Relaxed structures from a DFT study of AlCpCl adsorbed on Al-terminated θ-CuAl2(001)

They can include metastable forms and reference structures, such as a clean host or a free molecule. Learned potentials proposed many of the starting structures, and made any amorphous part.

A slab (Al65C5ClCu24H5), relaxed in rev-vdW-DF2 with the first 48 atoms held:
100
Lattice="12.0884 0 0 0 12.0884 0 0 0 25" pbc="T T F"
Al 3.979 0.957 6
Al 10.023 0.957 6
Al 0.957 2.065 6
Al 7.001 2.065 6
Al 5.088 3.979 6
Al 11.132 3.979 6
Al 2.065 5.088 6
Al 8.11 5.088 6
Al 3.979 7.001 6
Al 10.023 7.001 6
Al 0.957 8.11 6
Al 7.001 8.11 6
Al 5.088 10.023 6
Al 11.132 10.023 6
Al 2.065 11.132 6
Al 8.11 11.132 6
Cu 0 0 7.218
Cu 6.044 0 7.218
Cu 3.022 3.022 7.218
Cu 9.066 3.022 7.218
Cu 0 6.044 7.218
Cu 6.044 6.044 7.218
Cu 3.022 9.066 7.218
Cu 9.066 9.066 7.218
Al 2.065 0.957 8.435
Al 8.11 0.957 8.435
Al 5.088 2.065 8.435
Al 11.132 2.065 8.435
Al 0.957 3.979 8.435
Al 7.001 3.979 8.435
Al 3.979 5.088 8.435
Al 10.023 5.088 8.435
Al 2.065 7.001 8.435
Al 8.11 7.001 8.435
Al 5.088 8.11 8.435
Al 11.132 8.11 8.435
Al 0.957 10.023 8.435
Al 7.001 10.023 8.435
Al 3.979 11.132 8.435
Al 10.023 11.132 8.435
Cu 0 0 9.653
Cu 6.044 0 9.653
Cu 3.022 3.022 9.653
Cu 9.066 3.022 9.653
Cu 0 6.044 9.653
Cu 6.044 6.044 9.653
Cu 3.022 9.066 9.653
Cu 9.066 9.066 9.653
Al 3.968 0.957 10.795
Al 0.906 2.107 10.782
Al 6.999 2.061 10.79
Al 5.103 3.944 10.789
Al 2.077 5.08 10.835
Al 3.972 6.974 10.801
Al 10.004 6.982 10.782
Al 0.936 8.132 10.824
Al 6.997 8.108 10.799
Al 5.085 9.998 10.806
Al 11.123 10.03 10.789
Al 2.085 11.15 10.798
Al 11.07 4.002 10.908
Al 8.139 5.056 10.916
Al 8.158 11.191 10.867
Al 10.032 0.989 10.976
Cu 2.998 3.04 12.104
Cu 6.084 6.028 12.107
Cu 0.091 6.068 12.114
Cu 3.013 9.076 12.116
Cu 9.052 9.117 12.11
Cu 6.014 12.046 12.094
Cu 0.028 12.076 12.076
Cu 9.034 3.007 12.308
Al 6.862 9.878 13.015
Al 2.067 0.979 13.101
Al 5.027 2.036 13.1
Al 0.824 3.848 13.062
Al 4.014 5.078 13.116
Al 2.191 6.957 13.095
Al 8.2 6.982 13.054
Al 11.119 8.119 13.1
Al 0.928 9.976 13.072
Al 3.903 11.18 13.095
Al 6.792 3.966 13.225
Al 5.031 8.034 13.152
Al 7.783 1.111 13.279
Al 10.262 5.31 13.311
Al 10.272 10.916 13.269
Al 11.197 1.859 13.423
Al 9.202 3.559 14.771
C 9.797 11.846 15.002
C 8.344 0.264 15.129
C 10.617 1.062 15.248
H 7.546 11.618 15.309
Cl 7.284 4.526 15.617
H 11.578 0.873 15.754
H 9.984 11.115 15.821
C 8.395 1.389 16.024
C 9.688 1.939 16.076
H 7.525 1.798 16.543
H 10.029 2.522 16.94

A slab (Al65C5ClCu24H5), relaxed in rev-vdW-DF2 with the first 48 atoms held:
100
Lattice="12.0884 0 0 0 12.0884 0 0 0 25" pbc="T T F"
Al 3.979 0.957 6
Al 10.023 0.957 6
Al 0.957 2.065 6
Al 7.001 2.065 6
Al 5.088 3.979 6
Al 11.132 3.979 6
Al 2.065 5.088 6
Al 8.11 5.088 6
Al 3.979 7.001 6
Al 10.023 7.001 6
Al 0.957 8.11 6
Al 7.001 8.11 6
Al 5.088 10.023 6
Al 11.132 10.023 6
Al 2.065 11.132 6
Al 8.11 11.132 6
Cu 0 0 7.218
Cu 6.044 0 7.218
Cu 3.022 3.022 7.218
Cu 9.066 3.022 7.218
Cu 0 6.044 7.218
Cu 6.044 6.044 7.218
Cu 3.022 9.066 7.218
Cu 9.066 9.066 7.218
Al 2.065 0.957 8.435
Al 8.11 0.957 8.435
Al 5.088 2.065 8.435
Al 11.132 2.065 8.435
Al 0.957 3.979 8.435
Al 7.001 3.979 8.435
Al 3.979 5.088 8.435
Al 10.023 5.088 8.435
Al 2.065 7.001 8.435
Al 8.11 7.001 8.435
Al 5.088 8.11 8.435
Al 11.132 8.11 8.435
Al 0.957 10.023 8.435
Al 7.001 10.023 8.435
Al 3.979 11.132 8.435
Al 10.023 11.132 8.435
Cu 0 0 9.653
Cu 6.044 0 9.653
Cu 3.022 3.022 9.653
Cu 9.066 3.022 9.653
Cu 0 6.044 9.653
Cu 6.044 6.044 9.653
Cu 3.022 9.066 9.653
Cu 9.066 9.066 9.653
Al 3.98 0.957 10.828
Al 10.012 0.962 10.826
Al 0.956 2.083 10.811
Al 6.981 2.102 10.781
Al 11.154 3.974 10.812
Al 2.097 5.095 10.802
Al 8.112 5.094 10.825
Al 3.983 6.976 10.817
Al 10.011 6.991 10.8
Al 0.955 8.114 10.832
Al 6.985 8.12 10.811
Al 5.096 10.011 10.815
Al 11.145 10.014 10.822
Al 2.079 11.143 10.81
Al 8.116 11.159 10.816
Al 5.082 3.998 10.887
Cu 6.036 0.01 12.124
Cu 12.08 0.004 12.125
Cu 3.047 3.023 12.11
Cu 9.083 3.05 12.128
Cu 6.056 6.013 12.148
Cu 0.026 6.051 12.12
Cu 3.022 9.049 12.126
Cu 9.064 9.096 12.12
Al 2.098 0.926 13.085
Al 8.088 1.002 13.123
Al 11.199 2.126 13.094
Al 5.234 2.179 13.06
Al 0.987 3.974 13.111
Al 10.021 5.161 13.075
Al 2.185 6.884 13.057
Al 8.153 7.013 13.085
Al 5.112 8.107 13.115
Al 11.147 8.135 13.107
Al 0.919 9.989 13.1
Al 6.948 9.987 13.089
Al 3.939 11.15 13.097
Al 9.947 11.222 13.084
Al 7.168 4.077 13.311
Al 4.058 5.004 13.376
Al 4.935 3.742 15.486
Cl 7.326 4.427 15.629
H 2.013 2.556 16.014
H 4.122 0.879 16.088
C 2.952 2.736 16.535
C 4.07 1.862 16.552
C 3.301 3.916 17.23
C 5.121 2.499 17.279
H 2.677 4.798 17.345
H 6.104 2.084 17.485
C 4.643 3.784 17.692
H 5.204 4.517 18.265

A slab (Al65C5ClCu24H5), relaxed in rev-vdW-DF2 with the first 48 atoms held:
100
Lattice="12.0884 0 0 0 12.0884 0 0 0 25" pbc="T T F"
Al 3.979 0.957 6
Al 10.023 0.957 6
Al 0.957 2.065 6
Al 7.001 2.065 6
Al 5.088 3.979 6
Al 11.132 3.979 6
Al 2.065 5.088 6
Al 8.11 5.088 6
Al 3.979 7.001 6
Al 10.023 7.001 6
Al 0.957 8.11 6
Al 7.001 8.11 6
Al 5.088 10.023 6
Al 11.132 10.023 6
Al 2.065 11.132 6
Al 8.11 11.132 6
Cu 0 0 7.218
Cu 6.044 0 7.218
Cu 3.022 3.022 7.218
Cu 9.066 3.022 7.218
Cu 0 6.044 7.218
Cu 6.044 6.044 7.218
Cu 3.022 9.066 7.218
Cu 9.066 9.066 7.218
Al 2.065 0.957 8.435
Al 8.11 0.957 8.435
Al 5.088 2.065 8.435
Al 11.132 2.065 8.435
Al 0.957 3.979 8.435
Al 7.001 3.979 8.435
Al 3.979 5.088 8.435
Al 10.023 5.088 8.435
Al 2.065 7.001 8.435
Al 8.11 7.001 8.435
Al 5.088 8.11 8.435
Al 11.132 8.11 8.435
Al 0.957 10.023 8.435
Al 7.001 10.023 8.435
Al 3.979 11.132 8.435
Al 10.023 11.132 8.435
Cu 0 0 9.653
Cu 6.044 0 9.653
Cu 3.022 3.022 9.653
Cu 9.066 3.022 9.653
Cu 0 6.044 9.653
Cu 6.044 6.044 9.653
Cu 3.022 9.066 9.653
Cu 9.066 9.066 9.653
Al 3.981 0.982 10.84
Al 10.035 0.984 10.825
Al 6.97 2.084 10.786
Al 2.069 5.073 10.812
Al 8.097 5.077 10.849
Al 3.961 6.97 10.797
Al 10.004 6.997 10.807
Al 0.956 8.118 10.806
Al 6.981 8.113 10.809
Al 5.089 10.01 10.824
Al 11.15 10.017 10.811
Al 2.087 11.168 10.8
Al 8.131 11.166 10.826
Al 0.967 2.062 10.931
Al 5.039 3.961 10.893
Al 11.173 3.95 10.863
Cu 0.024 0.005 12.102
Cu 2.984 3.02 12.139
Cu 6.038 6 12.133
Cu 0.004 6.052 12.112
Cu 3.039 9.083 12.11
Cu 9.075 9.103 12.121
Cu 6.054 12.052 12.116
Cu 9.069 3.057 12.157
Al 8.088 0.985 13.137
Al 6.812 3.767 13.076
Al 9.937 5.225 13.063
Al 2.166 7.012 13.055
Al 8.08 7.054 13.142
Al 5.083 8.066 13.139
Al 11.162 8.154 13.103
Al 6.939 9.929 13.084
Al 0.943 10.003 13.095
Al 3.875 11.208 13.057
Al 9.985 11.225 13.08
Al 11.096 2.039 13.193
Al 2.024 1.007 13.405
Al 4.888 1.74 13.369
Al 1.354 4.408 13.382
Al 4.095 5.112 13.39
C 12.055 2.419 14.962
C 1.132 1.423 15.213
C 0.666 3.793 15.184
Al 4.183 3.346 15.286
H 0 4.595 15.539
H 0.817 0.435 15.584
H 11.276 2.286 15.745
C 2.048 2.14 16.125
C 1.792 3.492 16.108
H 2.766 1.645 16.784
H 2.251 4.232 16.769
Cl 5.097 3.416 17.241

A slab (Al65C5ClCu24H5), relaxed in rev-vdW-DF2 with the first 48 atoms held:
100
Lattice="12.0884 0 0 0 12.0884 0 0 0 25" pbc="T T F"
Al 3.979 0.957 6
Al 10.023 0.957 6
Al 0.957 2.065 6
Al 7.001 2.065 6
Al 5.088 3.979 6
Al 11.132 3.979 6
Al 2.065 5.088 6
Al 8.11 5.088 6
Al 3.979 7.001 6
Al 10.023 7.001 6
Al 0.957 8.11 6
Al 7.001 8.11 6
Al 5.088 10.023 6
Al 11.132 10.023 6
Al 2.065 11.132 6
Al 8.11 11.132 6
Cu 0 0 7.218
Cu 6.044 0 7.218
Cu 3.022 3.022 7.218
Cu 9.066 3.022 7.218
Cu 0 6.044 7.218
Cu 6.044 6.044 7.218
Cu 3.022 9.066 7.218
Cu 9.066 9.066 7.218
Al 2.065 0.957 8.435
Al 8.11 0.957 8.435
Al 5.088 2.065 8.435
Al 11.132 2.065 8.435
Al 0.957 3.979 8.435
Al 7.001 3.979 8.435
Al 3.979 5.088 8.435
Al 10.023 5.088 8.435
Al 2.065 7.001 8.435
Al 8.11 7.001 8.435
Al 5.088 8.11 8.435
Al 11.132 8.11 8.435
Al 0.957 10.023 8.435
Al 7.001 10.023 8.435
Al 3.979 11.132 8.435
Al 10.023 11.132 8.435
Cu 0 0 9.653
Cu 6.044 0 9.653
Cu 3.022 3.022 9.653
Cu 9.066 3.022 9.653
Cu 0 6.044 9.653
Cu 6.044 6.044 9.653
Cu 3.022 9.066 9.653
Cu 9.066 9.066 9.653
Al 3.971 0.946 10.816
Al 10.01 0.947 10.822
Al 0.951 2.092 10.817
Al 6.987 2.078 10.809
Al 5.085 3.982 10.83
Al 11.144 3.984 10.825
Al 2.086 5.124 10.783
Al 8.111 5.106 10.81
Al 10.002 6.996 10.812
Al 0.954 8.115 10.825
Al 6.969 8.118 10.802
Al 5.083 9.999 10.818
Al 11.144 10.013 10.8
Al 2.082 11.142 10.811
Al 8.111 11.136 10.832
Al 3.984 7.02 10.887
Cu 0.002 0.03 12.12
Cu 3.032 3.033 12.125
Cu 9.075 3.026 12.124
Cu 6.02 6.048 12.111
Cu 12.072 6.072 12.127
Cu 3.008 9.036 12.147
Cu 9.04 9.074 12.12
Cu 6.044 12.073 12.127
Al 2.119 0.921 13.089
Al 8.147 0.923 13.099
Al 5.131 2.09 13.096
Al 11.207 2.155 13.084
Al 0.977 4.022 13.123
Al 6.974 3.955 13.089
Al 9.959 5.146 13.095
Al 3.837 5.201 13.066
Al 8.084 6.993 13.108
Al 11.133 8.181 13.075
Al 6.882 9.909 13.058
Al 0.912 10.034 13.084
Al 3.955 11.129 13.116
Al 10.008 11.157 13.106
Al 1.901 7.096 13.31
Al 5.007 8.033 13.371
Al 4.137 6.795 15.493
Cl 1.733 7.434 15.629
H 5.301 4.03 16.043
H 7.168 5.966 16.134
C 5.202 4.992 16.542
C 6.19 6.003 16.609
C 4.035 5.461 17.222
C 5.65 7.104 17.317
H 3.109 4.911 17.365
H 6.146 8.056 17.494
C 4.319 6.779 17.703
H 3.637 7.411 18.266

A slab (Al65C5ClCu24H5), relaxed in rev-vdW-DF2 with the first 48 atoms held:
100
Lattice="12.0884 0 0 0 12.0884 0 0 0 25" pbc="T T F"
Al 3.979 0.957 6
Al 10.023 0.957 6
Al 0.957 2.065 6
Al 7.001 2.065 6
Al 5.088 3.979 6
Al 11.132 3.979 6
Al 2.065 5.088 6
Al 8.11 5.088 6
Al 3.979 7.001 6
Al 10.023 7.001 6
Al 0.957 8.11 6
Al 7.001 8.11 6
Al 5.088 10.023 6
Al 11.132 10.023 6
Al 2.065 11.132 6
Al 8.11 11.132 6
Cu 0 0 7.218
Cu 6.044 0 7.218
Cu 3.022 3.022 7.218
Cu 9.066 3.022 7.218
Cu 0 6.044 7.218
Cu 6.044 6.044 7.218
Cu 3.022 9.066 7.218
Cu 9.066 9.066 7.218
Al 2.065 0.957 8.435
Al 8.11 0.957 8.435
Al 5.088 2.065 8.435
Al 11.132 2.065 8.435
Al 0.957 3.979 8.435
Al 7.001 3.979 8.435
Al 3.979 5.088 8.435
Al 10.023 5.088 8.435
Al 2.065 7.001 8.435
Al 8.11 7.001 8.435
Al 5.088 8.11 8.435
Al 11.132 8.11 8.435
Al 0.957 10.023 8.435
Al 7.001 10.023 8.435
Al 3.979 11.132 8.435
Al 10.023 11.132 8.435
Cu 0 0 9.653
Cu 6.044 0 9.653
Cu 3.022 3.022 9.653
Cu 9.066 3.022 9.653
Cu 0 6.044 9.653
Cu 6.044 6.044 9.653
Cu 3.022 9.066 9.653
Cu 9.066 9.066 9.653
Al 9.979 6.974 10.745
Al 3.949 0.925 10.797
Al 10.008 0.952 10.809
Al 0.96 2.069 10.806
Al 6.98 2.079 10.808
Al 5.079 3.97 10.833
Al 11.149 3.956 10.809
Al 2.07 5.113 10.782
Al 8.085 5.09 10.819
Al 3.959 7.009 10.837
Al 6.951 8.155 10.758
Al 11.164 9.971 10.812
Al 8.106 11.138 10.814
Al 0.975 8.068 10.92
Al 5.029 10.035 10.897
Al 2.086 11.089 10.9
Cu 6.056 0.001 12.101
Cu 12.083 0.005 12.11
Cu 3.025 3.022 12.094
Cu 9.072 3.021 12.118
Cu 5.998 5.995 12.126
Cu 12.028 6.028 12.104
Cu 9.065 9.088 12.11
Cu 2.999 8.981 12.268
Al 9.89 5.119 13.044
Al 3.787 5.197 13.036
Al 9.916 11.252 13.025
Al 2.114 0.925 13.069
Al 8.079 0.998 13.144
Al 5.078 2.059 13.115
Al 11.206 2.134 13.092
Al 6.948 3.894 13.103
Al 0.985 3.994 13.123
Al 8.016 7.037 13.088
Al 0.741 9.933 13.053
Al 6.926 9.959 13.066
Al 5.188 7.996 13.233
Al 10.762 7.775 13.284
Al 4.135 11.289 13.357
Al 1.824 6.928 13.46
Al 3.265 9.391 14.784
C 0.278 9.546 15.041
C 11.289 8.502 15.295
H 0.016 10.54 15.437
C 1.267 7.415 15.478
C 11.925 7.294 15.599
H 10.268 8.739 15.611
Cl 4.736 7.826 15.651
C 1.55 8.927 15.678
H 11.399 6.368 15.849
H 1.873 6.699 16.048
H 1.574 9.154 16.767
